Relaxed structures from a DFT study of the etch step (*O)2SiF2 + HCOOH(g) → (*O)SiF2(OCHO) + *OH (HCOOH breaking the Si-O back bond; once the site has reacted with 1 HF) on amorphous SiO2 with 4.1 OH per nm²

They can include metastable forms, forms that only their symmetry keeps from distorting, and reference structures, such as a clean host or a free molecule. Many lattices were held, and may come from another functional. Learned potentials proposed many of the starting structures, and made any amorphous part.

A slab (1 C, 2 F, 14 H, 61 O and 29 Si atoms), relaxed in r2SCAN+rVV10 with the first 34 atoms held:
107
Lattice="12.0481 0 0 -0.1842 12.0409 0 0 0 25" pbc="T T F"
H 6.495 8.504 6
H 1.397 2.37 6.221
H 5.891 4.253 6.189
H 11.44 11.547 6.235
O 0.269 11.591 6.618
O 0.771 2.226 6.933
O 8.161 3.645 7.092
H 10.633 4.226 7.212
Si 6.606 3.958 7.436
Si 6.571 8.685 7.449
Si 0.771 0.764 7.654
O 7.192 10.182 7.744
H 2.94 4.14 7.884
Si 9.444 3.98 8.027
O 5.941 2.668 8.148
O 7.549 7.546 8.092
O 5.076 8.57 8.086
O 2.237 0.405 8.21
O 6.488 5.182 8.481
O 9.145 0.083 8.704
O 11.695 0.874 8.784
O 9.067 5.368 8.81
O 3.884 10.753 8.875
O 9.703 2.679 8.951
Si 7.654 6.183 8.968
Si 7.948 10.878 9.001
Si 3.326 0.06 9.347
Si 10.2 1.178 9.301
Si 4.285 9.267 9.312
O 8.806 9.659 9.647
O 2.968 8.441 9.835
O 6.863 11.426 10.101
O 5.329 9.28 10.562
O 2.308 11.819 10.685
Si 2.954 4.267 9.35
O 2.973 5.865 9.496
Si 5.348 2.516 9.647
O 4.48 1.15 9.658
O 4.325 3.708 10.002
O 1.726 3.564 10.178
O 7.343 6.47 10.526
Si 2.869 7.021 10.591
O 6.591 2.65 10.672
O 10.272 1.046 10.907
Si 9.254 9.52 11.201
O 1.452 6.791 11.346
O 10.795 9.914 11.402
O 4.171 7.038 11.573
Si 1.293 3.243 11.72
Si 7.136 11.537 11.708
O 11.729 3.07 11.787
O 9.015 8.032 11.755
O 9.046 3.158 11.89
Si 4.991 8.412 11.924
Si 10.376 2.212 12.034
Si 7.534 2.537 11.984
Si 7.688 7.124 11.955
O 7.805 0.956 12.147
O 8.337 10.523 12.081
Si 2.053 0.264 12.154
O 2.038 1.892 12.257
O 0.355 11.784 12.307
O 6.441 8.017 12.509
O 1.708 4.519 12.657
Si 11.629 10.424 12.681
O 5.919 11.23 12.733
Si 1.217 6.068 12.782
O 4.016 9.238 12.904
O 8.014 6.029 13.077
O 0.575 9.221 13.084
O 6.746 3.077 13.286
O 11.728 6.104 13.322
O 2.783 11.59 13.281
O 10.41 1.523 13.495
O 2.019 7.044 13.824
H 7.231 3.653 13.925
O 10.654 10.896 13.903
Si 3.429 10.277 13.999
H 6.48 1.553 14.297
Si 1.266 8.415 14.321
Si 6.043 11.322 14.382
Si 10.797 0.357 14.538
H 8.07 10.413 14.614
Si 8.245 6.127 14.685
O 6.508 0.783 14.897
Si 11.312 6.5 14.859
O 2.351 9.457 14.917
O 7.173 10.285 14.946
O 9.728 6.733 14.968
O 4.628 10.776 14.952
O 8.071 4.57 15.097
O 0.191 0.628 15.227
O 0.056 7.885 15.276
O 7.158 7.039 15.449
H 7.158 8.001 15.35
H 0.414 1.523 15.496
O 9.614 0.304 15.655
O 11.802 5.258 15.787
H 8.115 4.161 15.978
H 11.794 5.374 16.739
O 8.183 2.712 17.049
Si 9.307 0.052 17.195
C 7.414 1.834 17.356
H 6.336 1.965 17.498
F 9.118 10.566 17.541
O 7.792 0.575 17.595
F 10.368 0.746 18.121

A slab (1 C, 2 F, 14 H, 61 O and 29 Si atoms), relaxed in r2SCAN+rVV10 with the first 34 atoms held:
107
Lattice="12.0481 0 0 -0.1842 12.0409 0 0 0 25" pbc="T T F"
H 6.495 8.504 6
H 1.397 2.37 6.221
H 5.891 4.253 6.189
H 11.44 11.547 6.235
O 0.269 11.591 6.618
O 0.771 2.226 6.933
O 8.161 3.645 7.092
H 10.633 4.226 7.212
Si 6.606 3.958 7.436
Si 6.571 8.685 7.449
Si 0.771 0.764 7.654
O 7.192 10.182 7.744
H 2.94 4.14 7.884
Si 9.444 3.98 8.027
O 5.941 2.668 8.148
O 7.549 7.546 8.092
O 5.076 8.57 8.086
O 2.237 0.405 8.21
O 6.488 5.182 8.481
O 9.145 0.083 8.704
O 11.695 0.874 8.784
O 9.067 5.368 8.81
O 3.884 10.753 8.875
O 9.703 2.679 8.951
Si 7.654 6.183 8.968
Si 7.948 10.878 9.001
Si 3.326 0.06 9.347
Si 10.2 1.178 9.301
Si 4.285 9.267 9.312
O 8.806 9.659 9.647
O 2.968 8.441 9.835
O 6.863 11.426 10.101
O 5.329 9.28 10.562
O 2.308 11.819 10.685
Si 2.954 4.268 9.35
O 2.975 5.866 9.495
Si 5.348 2.517 9.647
O 4.481 1.15 9.659
O 4.324 3.707 10.002
O 1.725 3.567 10.179
O 7.345 6.47 10.526
Si 2.87 7.021 10.591
O 6.591 2.651 10.671
O 10.272 1.047 10.907
Si 9.255 9.521 11.201
O 1.453 6.789 11.346
O 10.796 9.918 11.401
O 4.172 7.038 11.573
Si 1.293 3.244 11.722
Si 7.137 11.538 11.708
O 11.729 3.069 11.79
O 9.016 8.033 11.755
O 9.046 3.158 11.89
Si 4.992 8.412 11.924
Si 10.376 2.212 12.035
Si 7.534 2.538 11.983
Si 7.69 7.124 11.955
O 7.804 0.957 12.146
O 8.339 10.525 12.08
Si 2.055 0.267 12.153
O 2.042 1.894 12.256
O 0.356 11.789 12.309
O 6.442 8.017 12.508
O 1.708 4.52 12.659
Si 11.631 10.427 12.68
O 5.92 11.229 12.733
Si 1.217 6.069 12.783
O 4.017 9.239 12.904
O 8.016 6.03 13.078
O 0.578 9.224 13.079
O 6.743 3.077 13.284
O 11.728 6.106 13.325
O 2.786 11.593 13.28
O 10.406 1.521 13.496
O 2.019 7.047 13.823
H 7.227 3.652 13.925
O 10.658 10.897 13.905
Si 3.432 10.28 13.998
H 6.481 1.552 14.294
Si 1.268 8.42 14.317
Si 6.046 11.321 14.382
Si 10.793 0.357 14.542
H 8.076 10.42 14.624
Si 8.249 6.123 14.686
O 6.514 0.782 14.895
Si 11.322 6.503 14.864
O 2.352 9.462 14.915
O 7.175 10.284 14.945
O 9.736 6.716 14.971
O 4.63 10.777 14.952
O 8.063 4.568 15.098
O 0.182 0.636 15.237
O 0.058 7.895 15.276
H 7.174 8.003 15.356
H 0.39 1.529 15.522
O 7.168 7.041 15.451
O 9.607 0.298 15.655
O 11.825 5.28 15.81
H 8.12 4.16 15.978
H -0.032 5.48 16.729
O 8.194 2.71 17.05
Si 9.292 0.039 17.192
C 7.416 1.838 17.356
H 6.339 1.979 17.498
F 9.086 10.55 17.527
O 7.782 0.576 17.593
F 10.358 0.713 18.128

A slab (1 C, 2 F, 14 H, 61 O and 29 Si atoms), relaxed in r2SCAN+rVV10 with the first 34 atoms held:
107
Lattice="12.0481 0 0 -0.1842 12.0409 0 0 0 25" pbc="T T F"
H 6.495 8.504 6
H 1.397 2.37 6.221
H 5.891 4.253 6.189
H 11.44 11.547 6.236
O 0.269 11.59 6.618
O 0.771 2.226 6.933
O 8.161 3.645 7.092
H 10.634 4.226 7.212
Si 6.606 3.958 7.436
Si 6.571 8.685 7.449
Si 0.771 0.764 7.654
O 7.192 10.182 7.744
H 2.94 4.14 7.884
Si 9.444 3.98 8.027
O 5.941 2.668 8.148
O 7.549 7.546 8.092
O 5.076 8.57 8.086
O 2.237 0.405 8.21
O 6.488 5.182 8.481
O 9.145 0.083 8.704
O 11.695 0.874 8.784
O 9.067 5.368 8.81
O 3.884 10.753 8.875
O 9.703 2.679 8.951
Si 7.654 6.183 8.968
Si 7.948 10.878 9
Si 3.326 0.06 9.346
Si 10.2 1.178 9.301
Si 4.285 9.267 9.312
O 8.806 9.659 9.647
O 2.968 8.441 9.835
O 6.863 11.426 10.101
O 5.329 9.28 10.562
O 2.308 11.819 10.685
Si 2.949 4.268 9.352
O 2.974 5.866 9.497
Si 5.348 2.517 9.649
O 4.483 1.148 9.659
O 4.319 3.704 10.002
O 1.718 3.577 10.186
O 7.341 6.474 10.524
Si 2.871 7.022 10.592
O 6.589 2.658 10.678
O 10.271 1.042 10.906
Si 9.258 9.518 11.199
O 1.454 6.796 11.35
O 10.803 9.909 11.39
O 4.172 7.039 11.574
Si 1.288 3.246 11.729
Si 7.14 11.534 11.708
O 11.727 3.059 11.8
O 9.016 8.032 11.754
O 9.049 3.148 11.903
Si 4.993 8.412 11.923
Si 10.376 2.198 12.044
Si 7.533 2.537 11.99
Si 7.688 7.125 11.953
O 7.796 0.955 12.146
O 8.349 10.528 12.078
Si 2.055 0.274 12.151
O 2.048 1.899 12.248
O 0.358 11.788 12.306
O 6.443 8.022 12.507
O 1.696 4.526 12.667
Si 11.64 10.418 12.665
O 5.93 11.215 12.738
Si 1.213 6.078 12.785
O 4.014 9.238 12.902
O 8.004 6.026 13.073
O 0.6 9.22 13.057
O 6.751 3.072 13.298
O 11.734 6.134 13.343
O 2.786 11.6 13.281
O 10.408 1.486 13.495
O 2.03 7.043 13.831
H 7.236 3.652 13.934
O 10.673 10.871 13.901
Si 3.437 10.287 13.99
H 6.507 1.536 14.309
Si 1.276 8.423 14.307
Si 6.059 11.307 14.386
Si 10.811 0.337 14.542
Si 8.241 6.14 14.681
H 8.08 10.398 14.664
O 6.553 0.762 14.903
Si 11.296 6.534 14.883
O 9.715 6.771 14.946
O 2.348 9.478 14.911
O 4.632 10.781 14.95
O 7.171 10.255 14.954
O 8.075 4.587 15.101
O 0.187 0.777 15.181
O 0.069 7.913 15.272
H 7.15 8.014 15.336
O 7.144 7.052 15.432
O 9.649 0.228 15.677
H 0.571 0.259 15.893
O 11.624 5.346 15.932
H 8.212 4.171 15.97
H 0.487 5.13 16.14
O 8.32 2.722 17.02
Si 9.32 0.024 17.219
C 7.512 1.89 17.35
H 6.441 2.072 17.49
O 7.834 0.621 17.618
F 9.058 10.544 17.586
F 10.433 0.661 18.127
